Relaxed structures from a DFT study of SiMe3(NHSiMe3) adsorbed on amorphous HfO2 with 6.7 OH per nm²

They can include metastable forms and reference structures, such as a clean host or a free molecule. Learned potentials proposed many of the starting structures, and made any amorphous part.

A slab (C6H33Hf28NO63Si2), relaxed in r2SCAN+rVV10 with the first 49 atoms held:
133
Lattice="11.0452 0 0 -0.3012 10.8186 0 0 0 37" pbc="T T F"
H 3.936 6.808 5
O 4.146 7.473 5.655
H 0.503 1.544 6.021
H 2.618 3.776 6.006
O 1.034 0.885 6.479
O 1.971 3.436 6.627
H 6.892 8.544 6.691
O 1.544 9.102 6.869
O 9.528 8.735 7.066
Hf 3.057 7.979 7.209
H 4.377 10.627 7.22
O 2.018 6.307 7.3
O 4.565 9.685 7.311
O 6.901 8.257 7.61
Hf -0.088 9.996 7.559
O 10.165 4.413 7.75
Hf 2.333 1.742 7.914
O 4.261 1.958 7.916
Hf 1.026 4.792 7.981
H 6.879 6.044 7.958
O 9.872 0.572 8.287
O 6.962 5.309 8.578
O 7.571 2.533 8.751
Hf 8.725 8.243 8.782
O 1.72 0.124 8.932
Hf 5.617 9.168 9.042
O 1.548 3.061 9.13
Hf 8.717 4.309 9.109
O 3.958 7.954 9.117
Hf 5.618 2.347 9.356
O 9.403 6.454 9.389
O 10.53 9.066 9.431
O 5.564 0.263 9.567
Hf 8.797 1.012 9.78
O 7.66 9.826 9.836
O 0.983 5.385 9.872
O 5.046 4.194 9.951
O 6.887 7.56 9.973
O 9.74 2.813 10.215
Hf 6.206 5.764 10.69
O 1.466 8.172 10.661
Hf 0.733 10.249 10.7
Hf -0.152 6.857 10.828
Hf 0.517 3.438 10.92
O 7.726 4.499 10.956
O 4.279 2.079 11.061
O 6.846 1.814 11.203
Hf 3.387 7.977 11.179
O 5.192 9.052 11.168
O 9.974 0.163 11.251
O 0.993 1.484 11.342
O 4.177 6.115 11.336
Hf 5.155 0.297 11.632
O 10.294 5.042 11.598
O 2.797 10.181 11.55
Hf 7.385 8.697 11.744
Hf 4.034 3.988 11.79
O 9.41 8.096 11.792
O 2.083 3.917 12.155
O 6.748 6.888 12.471
O 6.694 10.46 12.486
Hf 7.492 3.138 12.594
O 5.792 4.269 12.605
O 0.457 9.908 12.729
O 0.39 6.873 12.922
Hf 10.795 1.063 12.985
O 8.862 1.72 13.225
O -0.07 3.156 13.216
O 3.013 8.114 13.244
O 4.455 0.12 13.532
Hf 10.227 5.155 13.584
Hf 10.16 8.601 13.75
O 8.29 4.693 13.819
O 7.945 8.771 13.837
Hf 2.255 10.088 13.763
H 5.809 4.887 13.915
O 3.208 5.228 14.035
Hf 7.916 0.143 14.133
O 1.569 1.23 14.073
O 6.578 1.881 14.083
O 3.893 2.852 14.14
Hf 1.862 3.329 14.139
Hf 7.427 6.715 14.386
Hf 1.922 6.81 14.377
O 9.629 10.523 14.384
O 9.468 6.845 14.625
O 0.747 5.039 14.828
O 5.885 5.337 14.835
O 0.994 8.634 14.864
Hf 4.909 1.384 15.038
H 9.087 2.483 15.604
O 3.122 10.729 15.705
O 6.27 10.761 15.743
Hf 4.199 4.73 15.811
O 6.637 7.683 15.951
H 6.152 9.828 16.008
O 2.405 3.557 16.219
O 2.917 6.475 16.192
C 9.623 2.292 16.541
H 10.593 2.792 16.453
O 5.088 2.891 16.515
H 6.063 7.179 16.549
H 2.53 10.804 16.459
H 9.825 1.221 16.626
H 1.732 4.12 16.618
H 7.537 4.772 16.725
H 3.119 6.954 16.999
H 5.837 2.805 17.15
H 9.117 5.321 17.294
H 7.225 1.218 17.523
O 4.902 5.621 17.483
C 8.224 4.755 17.578
Si 8.668 2.986 17.983
H 5.633 5.224 17.962
N 7.217 2.016 18.159
H 7.759 5.292 18.409
H 4.701 10.697 18.445
H 4.084 1.392 18.476
C 4.745 0.747 19.059
H 10.602 3.578 19.397
C 9.718 2.948 19.529
Si 6.278 1.673 19.597
H 5.139 3.872 19.716
H 10.062 1.936 19.753
H 4.188 0.382 19.924
C 5.815 3.31 20.366
H 9.183 3.321 20.406
H 7.244 10.504 20.363
H 6.689 3.935 20.568
C 7.217 0.62 20.824
H 8.102 1.129 21.211
H 5.3 3.16 21.318
H 6.582 0.362 21.676

A slab (C6H33Hf28NO63Si2), relaxed in r2SCAN+rVV10 with the first 49 atoms held:
133
Lattice="11.0452 0 0 -0.3012 10.8186 0 0 0 37" pbc="T T F"
H 3.936 6.808 5
O 4.146 7.473 5.655
H 0.503 1.544 6.021
H 2.618 3.776 6.006
O 1.034 0.885 6.479
O 1.971 3.436 6.627
H 6.892 8.544 6.691
O 1.544 9.102 6.869
O 9.528 8.735 7.066
Hf 3.057 7.979 7.209
H 4.377 10.627 7.22
O 2.018 6.307 7.3
O 4.565 9.685 7.311
O 6.901 8.257 7.61
Hf -0.088 9.996 7.559
O 10.165 4.413 7.75
Hf 2.333 1.742 7.914
O 4.261 1.958 7.916
Hf 1.026 4.792 7.981
H 6.879 6.044 7.958
O 9.872 0.572 8.287
O 6.962 5.309 8.578
O 7.571 2.533 8.751
Hf 8.725 8.243 8.782
O 1.72 0.124 8.932
Hf 5.617 9.168 9.042
O 1.548 3.061 9.13
Hf 8.717 4.309 9.109
O 3.958 7.954 9.117
Hf 5.618 2.347 9.356
O 9.403 6.454 9.389
O 10.53 9.066 9.431
O 5.564 0.263 9.567
Hf 8.797 1.012 9.78
O 7.66 9.826 9.836
O 0.983 5.385 9.872
O 5.046 4.194 9.951
O 6.887 7.56 9.973
O 9.74 2.813 10.215
Hf 6.206 5.764 10.69
O 1.466 8.172 10.661
Hf 0.733 10.249 10.7
Hf -0.152 6.857 10.828
Hf 0.517 3.438 10.92
O 7.726 4.499 10.956
O 4.279 2.079 11.061
O 6.846 1.814 11.203
Hf 3.387 7.977 11.179
O 5.192 9.052 11.168
O 9.967 0.162 11.254
O 0.985 1.48 11.339
O 4.171 6.112 11.33
Hf 5.153 0.299 11.636
O 10.29 5.038 11.586
O 2.8 10.18 11.552
Hf 4.023 4.001 11.767
O 9.404 8.091 11.794
Hf 7.378 8.692 11.751
O 2.086 3.876 12.167
O 6.734 6.88 12.471
O 6.689 10.457 12.495
Hf 7.477 3.126 12.607
O 5.769 4.241 12.611
O 0.454 9.905 12.726
O 0.393 6.868 12.911
Hf 10.79 1.062 12.985
O 8.857 1.718 13.235
O -0.074 3.158 13.223
O 3.026 8.112 13.239
O 4.437 0.161 13.534
Hf 10.222 5.152 13.567
Hf 10.157 8.593 13.748
O 8.284 4.69 13.818
O 7.934 8.755 13.844
Hf 2.252 10.094 13.759
H 5.786 4.868 13.936
O 3.192 5.198 14.027
Hf 7.915 0.135 14.144
O 1.571 1.225 14.069
O 6.572 1.872 14.103
Hf 1.855 3.332 14.175
O 3.89 2.858 14.298
Hf 7.424 6.689 14.389
Hf 1.936 6.806 14.363
O 9.627 10.511 14.375
O 9.468 6.834 14.621
O 0.732 5.056 14.824
O 0.999 8.626 14.848
O 5.87 5.313 14.851
Hf 4.929 1.344 15.092
H 9.532 2.672 15.584
O 3.121 10.688 15.71
O 6.256 10.721 15.726
Hf 4.175 4.68 15.821
O 6.694 7.605 16.007
H 6.156 9.803 16.035
H -0.044 1.917 16.25
O 2.958 6.486 16.16
O 2.363 3.563 16.255
C 9.975 2.218 16.477
H 2.528 10.732 16.465
O 5.085 2.832 16.603
H 6.109 7.1 16.593
H 9.424 1.294 16.684
H 10.841 5.075 16.716
H 1.683 4.013 16.782
H 3.155 6.952 16.977
H 0.677 7.832 17.149
H 5.769 2.918 17.272
H 7.591 4.101 17.262
O 4.888 5.547 17.504
H 10.001 7.868 17.497
N 10.73 4.8 17.69
C -0.057 7.722 17.948
Si 9.836 3.345 17.959
H 5.535 5.147 18.089
C 7.99 3.649 18.178
H 7.489 2.69 18.354
H 0.106 8.537 18.659
Si 0.007 6.082 18.83
H 2.482 5.728 18.916
H 7.767 4.309 19.018
H 0.509 2.195 19.305
C 10.509 2.47 19.467
C 1.669 5.805 19.643
H 9.948 1.554 19.667
H 8.772 6.416 19.754
H 1.661 4.872 20.215
C 9.74 6.122 20.168
H 1.916 6.612 20.338
H 10.466 3.084 20.368
H 9.61 5.173 20.691
H 10.014 6.868 20.919

A slab (C6H33Hf28NO63Si2), relaxed in r2SCAN+rVV10 with the first 49 atoms held:
133
Lattice="11.0452 0 0 -0.3012 10.8186 0 0 0 37" pbc="T T F"
H 3.936 6.808 5
O 4.146 7.473 5.655
H 0.503 1.544 6.021
H 2.618 3.776 6.006
O 1.034 0.885 6.479
O 1.971 3.436 6.627
H 6.892 8.544 6.691
O 1.544 9.102 6.869
O 9.528 8.735 7.066
Hf 3.057 7.979 7.209
H 4.377 10.627 7.22
O 2.018 6.307 7.3
O 4.565 9.685 7.311
O 6.901 8.257 7.61
Hf -0.088 9.996 7.559
O 10.165 4.413 7.75
Hf 2.333 1.742 7.914
O 4.261 1.958 7.916
Hf 1.026 4.792 7.981
H 6.879 6.044 7.958
O 9.872 0.572 8.287
O 6.962 5.309 8.578
O 7.571 2.533 8.751
Hf 8.725 8.243 8.782
O 1.72 0.124 8.932
Hf 5.617 9.168 9.042
O 1.548 3.061 9.13
Hf 8.717 4.309 9.109
O 3.958 7.954 9.117
Hf 5.618 2.347 9.356
O 9.403 6.454 9.389
O 10.53 9.066 9.431
O 5.564 0.263 9.567
Hf 8.797 1.012 9.78
O 7.66 9.826 9.836
O 0.983 5.385 9.872
O 5.046 4.194 9.951
O 6.887 7.56 9.973
O 9.74 2.813 10.215
Hf 6.206 5.764 10.69
O 1.466 8.172 10.661
Hf 0.733 10.249 10.7
Hf -0.152 6.857 10.828
Hf 0.517 3.438 10.92
O 7.726 4.499 10.956
O 4.279 2.079 11.061
O 6.846 1.814 11.203
Hf 3.387 7.977 11.179
O 5.192 9.052 11.168
O 9.965 0.159 11.257
O 0.981 1.477 11.339
O 4.172 6.112 11.331
Hf 5.15 0.299 11.636
O 10.293 5.037 11.589
O 2.8 10.179 11.551
Hf 7.382 8.698 11.746
Hf 4.022 4.005 11.767
O 9.406 8.088 11.791
O 2.088 3.86 12.166
O 6.733 6.883 12.468
O 6.686 10.457 12.494
Hf 7.479 3.123 12.608
O 5.768 4.234 12.615
O 0.457 9.902 12.73
O 0.391 6.868 12.914
Hf 10.794 1.063 12.989
O 8.861 1.718 13.235
O -0.07 3.159 13.229
O 3.024 8.114 13.238
O 4.432 0.167 13.534
Hf 10.224 5.152 13.571
Hf 10.159 8.591 13.749
O 8.285 4.691 13.808
O 7.943 8.76 13.834
Hf 2.253 10.094 13.764
H 5.801 4.849 13.94
O 3.196 5.18 14.012
Hf 7.919 0.132 14.142
O 1.575 1.224 14.072
O 6.577 1.868 14.108
Hf 1.86 3.334 14.181
O 3.893 2.85 14.332
Hf 7.413 6.692 14.377
Hf 1.946 6.801 14.361
O 9.633 10.513 14.384
O 9.458 6.835 14.627
O 0.736 5.06 14.831
O 5.887 5.297 14.855
O 0.994 8.61 14.865
Hf 4.941 1.327 15.104
H 9.458 2.839 15.585
O 3.128 10.67 15.712
O 6.26 10.697 15.718
Hf 4.19 4.664 15.82
O 6.61 7.658 15.933
H 6.162 9.765 15.997
O 3.021 6.489 16.12
H 10.945 2.068 16.197
O 2.363 3.578 16.266
C 9.926 2.372 16.456
H 6.048 7.155 16.541
H 2.55 10.685 16.48
O 5.096 2.811 16.617
H 9.38 1.444 16.665
H 10.887 5.135 16.735
H 1.704 4.06 16.789
H 3.147 6.93 16.964
H 9.172 7.742 17.239
H 5.75 2.89 17.315
H 7.558 4.194 17.393
O 4.888 5.513 17.517
H 1.152 7.833 17.504
N 10.707 4.931 17.719
Si 9.84 3.449 17.979
H 5.529 5.11 18.105
C 8.004 3.747 18.289
C 9.122 7.41 18.28
H 8.178 6.871 18.392
H 7.513 2.789 18.498
C 1.083 7.424 18.517
Si 10.604 6.361 18.717
H 1.994 6.865 18.749
H 9.07 8.302 18.91
H 7.816 4.41 19.136
H 1.027 8.271 19.207
H 0.584 2.325 19.254
C 10.56 2.49 19.411
H 10.078 1.512 19.488
H 10.439 2.996 20.37
C 10.481 5.831 20.507
H 9.583 5.247 20.719
H 0.302 5.242 20.816
H 10.442 6.721 21.14

A slab (C6H33Hf28NO63Si2), relaxed in r2SCAN+rVV10 with the first 49 atoms held:
133
Lattice="11.0452 0 0 -0.3012 10.8186 0 0 0 37" pbc="T T F"
H 3.936 6.808 5
O 4.146 7.473 5.655
H 0.503 1.544 6.021
H 2.618 3.776 6.006
O 1.034 0.885 6.479
O 1.971 3.436 6.627
H 6.892 8.544 6.691
O 1.544 9.102 6.869
O 9.528 8.735 7.066
Hf 3.057 7.979 7.209
H 4.377 10.627 7.22
O 2.018 6.307 7.3
O 4.565 9.685 7.311
O 6.901 8.257 7.61
Hf -0.088 9.996 7.559
O 10.165 4.413 7.75
Hf 2.333 1.742 7.914
O 4.261 1.958 7.916
Hf 1.026 4.792 7.981
H 6.879 6.044 7.958
O 9.872 0.572 8.287
O 6.962 5.309 8.578
O 7.571 2.533 8.751
Hf 8.725 8.243 8.782
O 1.72 0.124 8.932
Hf 5.617 9.168 9.042
O 1.548 3.061 9.13
Hf 8.717 4.309 9.109
O 3.958 7.954 9.117
Hf 5.618 2.347 9.356
O 9.403 6.454 9.389
O 10.53 9.066 9.431
O 5.564 0.263 9.567
Hf 8.797 1.012 9.78
O 7.66 9.826 9.836
O 0.983 5.385 9.872
O 5.046 4.194 9.951
O 6.887 7.56 9.973
O 9.74 2.813 10.215
Hf 6.206 5.764 10.69
O 1.466 8.172 10.661
Hf 0.733 10.249 10.7
Hf -0.152 6.857 10.828
Hf 0.517 3.438 10.92
O 7.726 4.499 10.956
O 4.279 2.079 11.061
O 6.846 1.814 11.203
Hf 3.387 7.977 11.179
O 5.192 9.052 11.168
O 9.969 0.16 11.251
O 0.986 1.48 11.341
O 4.175 6.113 11.331
O 2.799 10.175 11.547
Hf 5.157 0.3 11.634
O 10.297 5.037 11.594
Hf 7.381 8.699 11.75
Hf 4.028 4.002 11.77
O 9.403 8.091 11.79
O 2.088 3.876 12.157
O 6.737 6.883 12.472
O 6.689 10.46 12.501
Hf 7.48 3.126 12.611
O 5.774 4.246 12.612
O 0.454 9.902 12.727
O 0.386 6.874 12.916
Hf 10.791 1.059 12.983
O 8.859 1.717 13.231
O -0.075 3.152 13.235
O 3.018 8.111 13.241
O 4.422 0.165 13.525
Hf 10.224 5.153 13.578
Hf 10.156 8.591 13.747
O 8.283 4.691 13.812
O 7.942 8.761 13.841
Hf 2.249 10.084 13.76
H 5.796 4.864 13.936
O 3.2 5.2 14.013
O 1.568 1.226 14.077
O 6.571 1.87 14.106
Hf 7.916 0.14 14.155
Hf 1.862 3.33 14.158
O 3.906 2.862 14.291
Hf 7.413 6.695 14.382
Hf 1.931 6.802 14.372
O 9.635 10.512 14.379
O 9.455 6.836 14.627
O 0.747 5.053 14.81
O 5.877 5.308 14.855
O 0.989 8.616 14.861
Hf 4.928 1.322 15.086
H 9.471 2.264 15.742
O 3.119 10.667 15.706
O 6.205 10.662 15.68
Hf 4.174 4.671 15.804
O 6.602 7.673 15.94
H 6.1 9.723 15.932
O 2.349 3.571 16.237
O 2.974 6.468 16.156
H 5.994 7.171 16.504
H 2.515 10.716 16.455
H 8.984 0.756 16.559
H 1.177 1.188 16.645
O 5.041 2.798 16.615
H 8.505 4.688 16.551
C 9.118 1.837 16.684
H 1.607 4.02 16.67
H 8.147 2.276 16.914
H 0.042 6.569 16.851
H 3.159 6.933 16.976
H 5.349 2.804 17.522
O 4.894 5.513 17.504
C 0.804 0.926 17.638
C 8.386 4.985 17.597
H 7.901 5.966 17.617
H 0.215 10.69 17.625
H 5.707 5.207 17.91
C -0.068 6.582 17.936
Si 10.381 2.002 18.056
H 7.715 4.259 18.067
N 10.936 3.647 18.208
H 10.463 7.508 18.206
H 1.616 1.057 18.36
H 0.93 6.613 18.381
Si 10.013 5.097 18.513
H 0.803 3.677 18.657
H 9.242 0.355 19.531
C 9.571 1.393 19.632
H 8.692 1.993 19.882
C 9.65 5.29 20.341
H 10.256 1.445 20.482
H 9.068 6.195 20.535
H 9.086 4.439 20.732
H 10.574 5.365 20.922
